Relaxed structures: Cmcm Nb2B3(111) on P63/mmc Pt2B(0001)

2 cells of Nb2B3(111) on 12 of Pt2B(0001), with [10-1] along [11-20]; the film is strained by +3.6% and −3.9% in the plane and −0.2% along its normal. The learned potential PET-MAD placed the film on the substrate, for up to three pairs of terminations. DFT then relaxed up to 6 Å on each side of the interface, with the rest of the substrate held and the rest of the film rigid, and the same atoms of each slab alone.

The interface (108 B, 48 Nb and 72 Pt atoms), relaxed in r2SCAN+rVV10:
228
Lattice="-8.7698 0 0 2.9233 -10.1265 0 0 0 40.96" pbc="T T F"
Pt -5.845 -8.443 6.686
Pt -2.921 -8.443 6.686
Pt 0.002 -8.443 6.686
Pt -4.383 -5.912 6.686
Pt -1.46 -5.912 6.686
Pt 1.464 -5.912 6.686
Pt -5.845 -3.38 6.686
Pt -2.921 -3.38 6.686
Pt 0.002 -3.38 6.686
Pt -7.306 -0.848 6.686
Pt -4.383 -0.848 6.686
Pt -1.46 -0.848 6.686
B -4.38 -9.284 8.028
B -1.457 -9.284 8.028
B 1.467 -9.284 8.028
B -5.842 -6.752 8.028
B -2.918 -6.752 8.028
B 0.005 -6.752 8.028
B -7.303 -4.22 8.028
B -4.38 -4.22 8.028
B -1.457 -4.22 8.028
B -5.842 -1.689 8.028
B -2.918 -1.689 8.028
B 0.005 -1.689 8.028
Pt -5.843 -8.436 9.481
Pt -2.92 -8.436 9.481
Pt 0.003 -8.436 9.481
Pt -4.381 -5.904 9.481
Pt -1.458 -5.904 9.481
Pt 1.465 -5.904 9.481
Pt -5.843 -3.373 9.481
Pt -2.92 -3.373 9.481
Pt 0.003 -3.373 9.481
Pt -7.305 -0.841 9.481
Pt -4.381 -0.841 9.481
Pt -1.458 -0.841 9.481
Pt -4.385 -9.283 11.855
Pt -1.462 -9.283 11.855
Pt 1.462 -9.283 11.855
Pt -5.846 -6.751 11.855
Pt -2.923 -6.751 11.855
Pt 0 -6.751 11.855
Pt -7.308 -4.219 11.855
Pt -4.385 -4.219 11.855
Pt -1.462 -4.219 11.855
Pt -5.846 -1.688 11.855
Pt -2.923 -1.688 11.855
Pt 0 -1.688 11.855
B -5.846 -8.439 13.242
B -2.923 -8.439 13.242
B 0 -8.439 13.242
B -4.385 -5.907 13.242
B -1.462 -5.907 13.242
B 1.462 -5.907 13.242
B -5.847 -3.375 13.242
B -2.923 -3.375 13.242
B 0 -3.375 13.242
B -7.308 -0.844 13.242
B -4.385 -0.844 13.242
B -1.462 -0.844 13.242
Pt -4.385 -9.283 14.628
Pt -1.462 -9.283 14.628
Pt 1.462 -9.283 14.628
Pt -5.846 -6.751 14.628
Pt -2.923 -6.751 14.628
Pt 0 -6.751 14.628
Pt -7.308 -4.219 14.628
Pt -4.385 -4.219 14.628
Pt -1.462 -4.219 14.628
Pt -5.846 -1.688 14.628
Pt -2.923 -1.688 14.628
Pt 0 -1.688 14.628
Pt -2.88 -8.409 16.826
Pt 0.128 -8.5 17.017
Pt 1.498 -6.007 16.984
Pt -5.851 -3.503 17.038
Pt -2.855 -3.524 16.97
Pt -7.257 -0.919 16.952
Pt -4.33 -0.933 17.009
Pt -1.385 -0.887 16.964
Pt -5.809 -8.475 17.06
Pt -1.385 -6.07 17.128
Pt -4.356 -5.983 17.146
Pt 0.008 -3.575 17.219
B -1.417 -9.321 18.138
B -4.271 -9.339 18.178
B -2.831 -1.789 18.186
B 0.091 -1.798 18.236
B -5.819 -1.733 18.277
B -5.814 -6.766 18.407
B -1.496 -4.374 18.447
B -7.245 -4.349 18.436
B -4.382 -4.241 18.353
B 1.577 -9.402 18.481
B 0.075 -6.832 18.458
B -2.939 -6.664 18.533
Pt -2.8 -8.509 19.49
Pt 0.044 -8.543 19.738
Pt -2.953 -3.401 19.71
Pt -1.283 -1.212 19.685
Pt -4.242 -0.912 19.738
Pt -7.325 -0.84 19.682
Pt -5.562 -8.402 19.798
Pt 1.574 -6.051 19.836
Pt -5.853 -3.281 19.792
Pt -1.529 -6.004 19.992
Pt -4.415 -5.691 20.038
Pt 0.075 -3.775 20.171
B -3.286 -0.38 21.616
B -7.666 -0.363 21.704
Nb -2.559 -9.615 21.831
Nb 1.817 -9.593 21.81
B -4.723 -8.706 21.815
B -0.327 -8.705 21.847
B -4.61 -5.082 22.147
B -0.227 -5.013 22.067
Nb -6.775 -4.262 22.192
Nb -2.397 -4.266 22.181
Nb -4.516 -2.331 22.306
Nb -0.104 -2.246 22.391
B -2.29 -1.462 22.535
B -6.665 -1.449 22.611
B -3.633 -7.89 22.902
B 0.747 -7.889 22.935
B 0.801 -6.08 23.033
Nb -5.82 -7.005 23.079
Nb -1.429 -7.004 23.096
B -3.568 -6.098 23.099
B -5.592 -0.724 23.825
B -1.224 -0.698 23.802
Nb -0.47 -9.902 23.937
Nb -4.845 -9.888 23.958
B -2.65 -8.954 24.033
B 1.736 -8.957 24.034
B -6.925 -5.247 24.368
B -2.53 -5.246 24.377
Nb -4.698 -4.483 24.465
Nb -0.312 -4.463 24.453
Nb -6.799 -2.576 24.678
Nb -2.418 -2.58 24.663
B -4.582 -1.816 24.758
B -0.207 -1.801 24.77
B -5.95 -8.18 25.215
B -1.565 -8.189 25.219
Nb -3.73 -7.257 25.316
Nb 0.652 -7.256 25.313
B -5.904 -6.328 25.391
B -1.512 -6.326 25.397
B -7.912 -0.97 26.029
B -3.526 -0.975 26.025
Nb -1.309 -0.035 26.146
B -4.938 -9.224 26.245
B -0.554 -9.23 26.242
Nb -5.69 -0.037 26.152
B -4.833 -5.511 26.646
B -0.446 -5.509 26.644
Nb -7.004 -4.748 26.733
Nb -2.618 -4.745 26.733
Nb -4.719 -2.827 26.945
Nb -0.334 -2.827 26.945
B -6.89 -2.031 27.032
B -2.505 -2.031 27.032
B -3.865 -8.451 27.453
B 0.52 -8.451 27.453
Nb -6.034 -7.545 27.562
Nb -1.649 -7.545 27.562
B -3.818 -6.606 27.665
B 0.567 -6.606 27.665
B -5.835 -1.227 28.265
B -1.45 -1.227 28.265
Nb -8.005 -0.287 28.368
Nb -3.62 -0.287 28.368
B -2.865 -9.508 28.476
B 1.52 -9.508 28.476
B -2.764 -5.801 28.897
B 1.621 -5.801 28.897
Nb -4.935 -5.006 28.986
Nb -0.55 -5.006 28.986
Nb -7.041 -3.098 29.193
Nb -2.656 -3.098 29.193
B -4.829 -2.309 29.28
B -0.444 -2.309 29.28
B -6.191 -8.734 29.688
B -1.806 -8.734 29.688
Nb -3.973 -7.809 29.792
Nb 0.412 -7.809 29.792
B -6.143 -6.871 29.901
B -1.758 -6.871 29.901
B -8.161 -1.509 30.533
B -3.776 -1.509 30.533
Nb -5.943 -0.577 30.628
Nb -1.558 -0.577 30.628
B -5.192 -9.784 30.724
B -0.807 -9.784 30.724
B -5.09 -6.049 31.152
B -0.705 -6.049 31.152
Nb -2.869 -5.266 31.244
Nb 1.516 -5.266 31.244
Nb -4.975 -3.379 31.421
Nb -0.59 -3.379 31.421
B -7.139 -2.594 31.552
B -2.754 -2.594 31.552
B -4.105 -9.004 31.923
B 0.28 -9.004 31.923
Nb -6.293 -8.072 31.982
Nb -1.908 -8.072 31.982
B -4.068 -7.123 32.143
B 0.317 -7.123 32.143
Nb -8.252 -0.811 32.825
Nb -3.867 -0.811 32.825
B -6.097 -1.778 32.925
B -1.712 -1.778 32.925
B -3.113 -10.076 33.111
B 1.271 -10.076 33.111
Nb -5.184 -5.545 33.435
Nb -0.799 -5.545 33.435
B -3.017 -6.313 33.536
B 1.368 -6.313 33.536
Nb -7.289 -3.615 33.668
Nb -2.904 -3.615 33.668
B -5.05 -2.92 33.717
B -0.665 -2.92 33.717
B -2 -9.175 34.11
B 2.385 -9.175 34.11
Nb -4.217 -8.313 34.106
Nb 0.168 -8.313 34.106
B -6.355 -7.466 34.292
B -1.97 -7.466 34.292

The strained slab of Cmcm Nb2B3(111) alone (72 B and 48 Nb atoms), relaxed in r2SCAN+rVV10:
120
Lattice="-8.7698 0 0 2.9233 -10.1265 0 0 0 25.92" pbc="T T F"
B -7.696 -0.35 6.61
B -3.311 -0.35 6.61
Nb -2.544 -9.646 6.805
Nb 1.841 -9.646 6.805
B -4.747 -8.771 6.788
B -0.362 -8.771 6.788
B -4.625 -4.891 7.215
B -0.24 -4.891 7.215
Nb -6.755 -4.148 7.263
Nb -2.371 -4.148 7.263
B -6.647 -1.533 7.264
B -2.262 -1.533 7.263
Nb -4.491 -2.289 7.498
Nb -0.107 -2.289 7.498
B -3.627 -7.852 7.742
B 0.758 -7.852 7.742
B -3.567 -6.047 7.971
B 0.818 -6.047 7.971
Nb -5.796 -6.999 8.071
Nb -1.411 -6.999 8.071
B -5.598 -0.687 8.784
B -1.213 -0.687 8.784
Nb -4.836 -9.875 8.939
Nb -0.451 -9.875 8.939
B -2.643 -8.937 8.983
B 1.742 -8.937 8.983
B -6.909 -5.236 9.358
B -2.525 -5.236 9.358
Nb -4.687 -4.448 9.506
Nb -0.302 -4.448 9.506
Nb -6.792 -2.541 9.683
Nb -2.407 -2.541 9.683
B -4.575 -1.757 9.787
B -0.19 -1.757 9.787
B -5.929 -8.157 10.182
B -1.544 -8.157 10.182
Nb -3.712 -7.231 10.298
Nb 0.673 -7.231 10.298
B -5.885 -6.308 10.38
B -1.5 -6.308 10.38
B -7.896 -0.938 11.033
B -3.511 -0.938 11.033
Nb -2.75 -10.121 11.13
Nb 1.635 -10.121 11.13
B -4.923 -9.193 11.235
B -0.539 -9.193 11.235
B -4.824 -5.502 11.648
B -0.439 -5.502 11.648
Nb -6.986 -4.714 11.735
Nb -2.601 -4.714 11.735
Nb -4.703 -2.796 11.94
Nb -0.318 -2.796 11.94
B -6.874 -2.001 12.027
B -2.489 -2.001 12.027
B -3.849 -8.421 12.448
B 0.536 -8.421 12.448
Nb -6.019 -7.515 12.558
Nb -1.634 -7.515 12.558
B -3.803 -6.576 12.66
B 0.582 -6.576 12.66
B -5.82 -1.196 13.261
B -1.435 -1.196 13.261
Nb -7.989 -0.257 13.363
Nb -3.604 -0.257 13.363
B -2.85 -9.477 13.472
B 1.535 -9.477 13.472
B -2.748 -5.771 13.893
B 1.637 -5.771 13.893
Nb -4.92 -4.975 13.981
Nb -0.535 -4.975 13.981
Nb -7.025 -3.068 14.188
Nb -2.64 -3.068 14.188
B -4.813 -2.279 14.276
B -0.428 -2.279 14.276
B -6.176 -8.704 14.683
B -1.791 -8.704 14.683
Nb -3.958 -7.779 14.787
Nb 0.427 -7.779 14.787
B -6.127 -6.841 14.896
B -1.742 -6.841 14.896
B -8.145 -1.479 15.528
B -3.76 -1.479 15.528
Nb -5.927 -0.546 15.623
Nb -1.542 -0.546 15.623
B -5.177 -9.753 15.72
B -0.792 -9.753 15.72
B -5.075 -6.018 16.147
B -0.69 -6.018 16.147
Nb -7.238 -5.235 16.239
Nb -2.853 -5.235 16.239
Nb -4.959 -3.349 16.416
Nb -0.574 -3.349 16.416
B -7.123 -2.563 16.547
B -2.738 -2.563 16.547
B -4.09 -8.973 16.918
B 0.295 -8.973 16.918
Nb -6.277 -8.042 16.977
Nb -1.893 -8.042 16.977
B -4.052 -7.092 17.138
B 0.333 -7.092 17.138
Nb -8.237 -0.781 17.821
Nb -3.852 -0.781 17.821
B -6.082 -1.748 17.92
B -1.697 -1.748 17.92
B -3.098 -10.046 18.107
B 1.287 -10.046 18.107
Nb -5.168 -5.515 18.43
Nb -0.783 -5.515 18.43
B -3.002 -6.283 18.531
B 1.383 -6.283 18.531
Nb -7.273 -3.584 18.663
Nb -2.888 -3.584 18.663
B -5.034 -2.889 18.712
B -0.649 -2.889 18.712
B -1.984 -9.144 19.105
B 2.401 -9.144 19.105
Nb -4.201 -8.283 19.101
Nb 0.184 -8.283 19.101
B -6.339 -7.436 19.287
B -1.954 -7.436 19.287

The interface (108 B, 48 Nb and 72 Pt atoms), relaxed in r2SCAN+rVV10:
228
Lattice="-8.7698 0 0 2.9233 -10.1265 0 0 0 40.96" pbc="T T F"
Pt -5.845 -8.443 6.592
Pt -2.921 -8.443 6.592
Pt 0.002 -8.443 6.592
Pt -4.383 -5.912 6.592
Pt -1.46 -5.912 6.592
Pt 1.464 -5.912 6.592
Pt -5.845 -3.38 6.592
Pt -2.921 -3.38 6.592
Pt 0.002 -3.38 6.592
Pt -7.306 -0.848 6.592
Pt -4.383 -0.848 6.592
Pt -1.46 -0.848 6.592
B -4.38 -9.284 7.934
B -1.457 -9.284 7.934
B 1.467 -9.284 7.934
B -5.842 -6.752 7.934
B -2.918 -6.752 7.934
B 0.005 -6.752 7.934
B -7.303 -4.22 7.934
B -4.38 -4.22 7.934
B -1.457 -4.22 7.934
B -5.842 -1.689 7.934
B -2.918 -1.689 7.934
B 0.005 -1.689 7.934
Pt -5.843 -8.436 9.387
Pt -2.92 -8.436 9.387
Pt 0.003 -8.436 9.387
Pt -4.381 -5.904 9.387
Pt -1.458 -5.904 9.387
Pt 1.465 -5.904 9.387
Pt -5.843 -3.373 9.387
Pt -2.92 -3.373 9.387
Pt 0.003 -3.373 9.387
Pt -7.305 -0.841 9.387
Pt -4.381 -0.841 9.387
Pt -1.458 -0.841 9.387
Pt -4.385 -9.283 11.761
Pt -1.462 -9.283 11.761
Pt 1.462 -9.283 11.761
Pt -5.846 -6.751 11.761
Pt -2.923 -6.751 11.761
Pt 0 -6.751 11.761
Pt -7.308 -4.219 11.761
Pt -4.385 -4.219 11.761
Pt -1.462 -4.219 11.761
Pt -5.846 -1.688 11.761
Pt -2.923 -1.688 11.761
Pt 0 -1.688 11.761
B -5.846 -8.439 13.147
B -2.923 -8.439 13.147
B 0 -8.439 13.147
B -4.385 -5.907 13.147
B -1.462 -5.907 13.147
B 1.462 -5.907 13.147
B -5.847 -3.375 13.147
B -2.923 -3.375 13.147
B 0 -3.375 13.147
B -7.308 -0.844 13.147
B -4.385 -0.844 13.147
B -1.462 -0.844 13.147
Pt -4.385 -9.283 14.534
Pt -1.462 -9.283 14.534
Pt 1.462 -9.283 14.534
Pt -5.846 -6.751 14.534
Pt -2.923 -6.751 14.534
Pt 0 -6.751 14.534
Pt -7.308 -4.219 14.534
Pt -4.385 -4.219 14.534
Pt -1.462 -4.219 14.534
Pt -5.846 -1.688 14.534
Pt -2.923 -1.688 14.534
Pt 0 -1.688 14.534
Pt 1.5 -5.995 16.794
Pt -1.388 -5.815 16.814
Pt 0.053 -3.276 16.824
Pt -5.823 -8.644 16.85
Pt -4.382 -5.882 16.942
Pt -2.949 -3.245 16.879
Pt -4.416 -0.809 16.912
Pt -0.085 -8.523 17.041
Pt -5.762 -3.329 16.95
Pt -7.26 -0.909 16.962
Pt -1.464 -0.86 17.137
Pt -2.993 -8.579 17.167
B -2.782 -6.721 17.973
B -7.281 -4.236 18.048
B -1.447 -4.09 18.045
B -5.847 -6.917 18.056
B -0.003 -6.737 18.141
B -4.305 -4.284 18.311
B 0.029 -1.656 18.326
B -2.984 -1.609 18.319
B 1.3 -9.32 18.388
B -5.87 -1.726 18.387
B -4.398 -9.462 18.475
B -1.49 -9.32 18.5
Pt 1.519 -5.901 19.427
Pt -1.457 -5.724 19.528
Pt -0.008 -3.386 19.537
Pt -5.981 -8.598 19.594
Pt -4.167 -6.629 19.564
Pt -5.795 -3.583 19.658
Pt -2.857 -3.349 19.652
Pt -0.092 -8.185 19.828
Pt -4.43 -1.055 19.756
Pt -7.41 -1.041 19.889
Pt -2.901 -8.945 20.195
Pt -1.724 -0.621 20.311
B -1.797 -4.318 21.447
Nb -4.048 -5.064 21.589
B -6.203 -4.312 21.598
Nb 0.351 -5.12 21.679
B -4.138 -7.782 21.771
Nb -1.924 -6.963 21.811
Nb -6.312 -6.939 21.764
B 0.233 -7.767 21.915
B -2.822 -1.324 22.084
B -7.212 -1.366 22.153
B -2.851 -3.154 22.308
B -7.238 -3.185 22.435
Nb -5.012 -2.261 22.37
Nb -0.597 -2.281 22.352
B -5.228 -8.62 22.935
B -0.85 -8.617 23.014
Nb 1.336 -9.504 23.139
B -8.194 -0.306 23.13
B -3.815 -0.307 23.132
Nb -3.054 -9.506 23.154
B -3.899 -3.961 23.681
B 0.485 -3.988 23.723
Nb -6.113 -4.798 23.819
Nb -1.755 -4.777 23.774
Nb -4.013 -6.707 23.966
Nb 0.37 -6.698 24.018
B -6.218 -7.515 24.053
B -1.837 -7.519 24.086
B -0.475 -1.067 24.443
B -4.861 -1.062 24.451
Nb -7.09 -1.996 24.594
Nb -2.704 -1.99 24.569
B -4.917 -2.915 24.674
B -0.541 -2.912 24.673
B -2.911 -8.322 25.279
B 1.484 -8.314 25.282
Nb -5.125 -9.253 25.375
Nb -0.738 -9.253 25.386
B -5.88 -0.048 25.487
B -1.494 -0.044 25.472
B -5.982 -3.733 25.943
B -1.601 -3.73 25.931
Nb -3.814 -4.52 26.017
Nb 0.563 -4.522 26.027
Nb -6.096 -6.457 26.228
Nb -1.717 -6.455 26.232
B -3.921 -7.234 26.306
B 0.468 -7.235 26.321
B -6.944 -0.804 26.725
B -2.559 -0.807 26.718
Nb -4.779 -1.726 26.842
Nb -0.394 -1.724 26.84
B -7.001 -2.663 26.938
B -2.617 -2.663 26.938
B -4.984 -8.043 27.539
B -0.599 -8.043 27.539
Nb -2.815 -8.982 27.642
Nb 1.57 -8.982 27.642
B -5.031 -9.889 27.75
B -0.646 -9.889 27.75
B -3.671 -3.469 28.171
B 0.714 -3.469 28.171
Nb -5.884 -4.264 28.259
Nb -1.499 -4.264 28.259
Nb -3.779 -6.172 28.467
Nb 0.606 -6.172 28.467
B -5.993 -6.967 28.554
B -1.608 -6.967 28.554
B -4.632 -0.547 28.975
B -0.248 -0.547 28.975
Nb -6.848 -1.453 29.084
Nb -2.463 -1.453 29.084
B -4.678 -2.397 29.192
B -0.293 -2.397 29.192
B -2.664 -7.764 29.777
B 1.721 -7.764 29.777
Nb -4.878 -8.705 29.867
Nb -0.493 -8.705 29.867
B -2.706 -9.627 29.976
B 1.678 -9.627 29.976
B -5.731 -3.223 30.446
B -1.346 -3.223 30.446
Nb -3.567 -3.994 30.538
Nb 0.818 -3.994 30.538
Nb -5.85 -5.892 30.728
Nb -1.465 -5.892 30.728
B -3.668 -6.669 30.815
B 0.717 -6.669 30.815
B -6.691 -0.279 31.205
B -2.306 -0.279 31.205
Nb -4.519 -1.19 31.299
Nb -0.134 -1.19 31.299
B -6.742 -2.143 31.443
B -2.357 -2.143 31.443
B -4.749 -7.498 32.016
B -0.364 -7.498 32.016
Nb -2.568 -8.453 32.061
Nb 1.817 -8.453 32.061
B -4.797 -9.364 32.201
B -0.413 -9.364 32.201
Nb -5.626 -3.703 32.751
Nb -1.241 -3.703 32.751
B -7.79 -2.924 32.807
B -3.405 -2.924 32.807
Nb -3.549 -5.693 32.954
Nb 0.836 -5.693 32.954
B -5.763 -6.417 33.176
B -1.378 -6.417 33.176
Nb -6.586 -0.881 33.457
Nb -2.201 -0.881 33.457
B -4.463 -1.826 33.607
B -0.078 -1.826 33.607
B -4.38 -0.089 33.694
B 0.005 -0.089 33.694
Nb -4.657 -8.228 34.193
Nb -0.272 -8.228 34.193
B -2.488 -7.365 34.182
B 1.897 -7.365 34.182
B -2.515 -9.06 34.389
B 1.87 -9.06 34.389

The strained slab of Cmcm Nb2B3(111) alone (72 B and 48 Nb atoms), relaxed in r2SCAN+rVV10:
120
Lattice="-8.7698 0 0 2.9233 -10.1265 0 0 0 25.92" pbc="T T F"
B -6.115 -4.286 6.51
B -1.73 -4.286 6.51
Nb -3.983 -5.048 6.597
Nb 0.402 -5.048 6.597
Nb -6.27 -6.85 6.787
Nb -1.885 -6.85 6.787
B -4.041 -7.632 6.883
B 0.344 -7.632 6.883
B -7.191 -3.101 7.187
B -2.806 -3.101 7.187
B -7.104 -1.351 7.298
B -2.719 -1.351 7.297
Nb -4.971 -2.274 7.443
Nb -0.586 -2.274 7.443
B -5.192 -8.559 7.876
B -0.808 -8.559 7.876
B -8.17 -0.268 8.072
B -3.785 -0.268 8.072
Nb -3.026 -9.46 8.159
Nb 1.359 -9.46 8.159
B -3.852 -3.982 8.696
B 0.532 -3.982 8.696
Nb -6.076 -4.769 8.816
Nb -1.691 -4.769 8.816
Nb -3.975 -6.63 9.014
Nb 0.41 -6.63 9.014
B -6.176 -7.466 9.05
B -1.791 -7.466 9.05
B -4.818 -1.024 9.466
B -0.433 -1.024 9.466
Nb -7.056 -1.968 9.618
Nb -2.672 -1.968 9.618
B -4.881 -2.894 9.693
B -0.496 -2.894 9.693
B -2.873 -8.274 10.275
B 1.512 -8.274 10.275
Nb -5.093 -9.203 10.378
Nb -0.709 -9.203 10.378
B -5.848 -0.006 10.478
B -1.463 -0.006 10.478
Nb -3.779 -4.482 11.039
Nb 0.606 -4.482 11.039
B -5.943 -3.699 10.95
B -1.558 -3.699 10.95
Nb -6.064 -6.414 11.242
Nb -1.679 -6.414 11.242
B -3.88 -7.202 11.324
B 0.505 -7.202 11.324
B -6.91 -0.766 11.729
B -2.525 -0.766 11.729
B -6.967 -2.629 11.948
B -2.582 -2.629 11.948
Nb -4.747 -1.688 11.854
Nb -0.362 -1.688 11.854
B -4.949 -8.009 12.549
B -0.565 -8.009 12.549
Nb -2.78 -8.948 12.652
Nb 1.605 -8.948 12.652
B -4.996 -9.854 12.76
B -0.611 -9.854 12.76
B -3.636 -3.435 13.181
B 0.749 -3.435 13.181
Nb -5.849 -4.23 13.27
Nb -1.465 -4.23 13.27
Nb -3.744 -6.138 13.477
Nb 0.641 -6.138 13.477
B -5.958 -6.933 13.564
B -1.573 -6.933 13.564
B -4.598 -0.513 13.985
B -0.213 -0.513 13.985
Nb -6.813 -1.419 14.095
Nb -2.428 -1.419 14.095
B -4.643 -2.363 14.202
B -0.258 -2.363 14.202
B -2.629 -7.73 14.787
B 1.756 -7.73 14.787
Nb -4.843 -8.671 14.877
Nb -0.459 -8.671 14.877
B -2.672 -9.592 14.986
B 1.713 -9.592 14.986
Nb -3.532 -3.959 15.548
Nb 0.853 -3.959 15.548
B -5.697 -3.189 15.456
B -1.312 -3.189 15.456
Nb -5.815 -5.858 15.738
Nb -1.43 -5.858 15.738
B -3.633 -6.635 15.825
B 0.751 -6.635 15.825
B -6.656 -0.245 16.215
B -2.271 -0.245 16.215
Nb -4.484 -1.155 16.31
Nb -0.099 -1.155 16.31
B -6.707 -2.109 16.453
B -2.322 -2.109 16.453
B -4.714 -7.464 17.026
B -0.329 -7.464 17.026
Nb -2.534 -8.419 17.071
Nb 1.851 -8.419 17.071
B -4.763 -9.329 17.211
B -0.378 -9.329 17.211
Nb -5.591 -3.669 17.761
Nb -1.206 -3.669 17.761
B -7.756 -2.89 17.817
B -3.371 -2.89 17.817
Nb -3.514 -5.659 17.965
Nb 0.871 -5.659 17.965
B -5.729 -6.383 18.186
B -1.344 -6.383 18.186
Nb -6.551 -0.847 18.467
Nb -2.166 -0.847 18.467
B -4.428 -1.792 18.617
B -0.043 -1.792 18.617
B -8.73 -0.055 18.705
B -4.345 -0.055 18.705
Nb -4.622 -8.193 19.204
Nb -0.237 -8.193 19.204
B -2.454 -7.331 19.193
B 1.931 -7.331 19.193
B -2.48 -9.026 19.399
B 1.905 -9.026 19.399
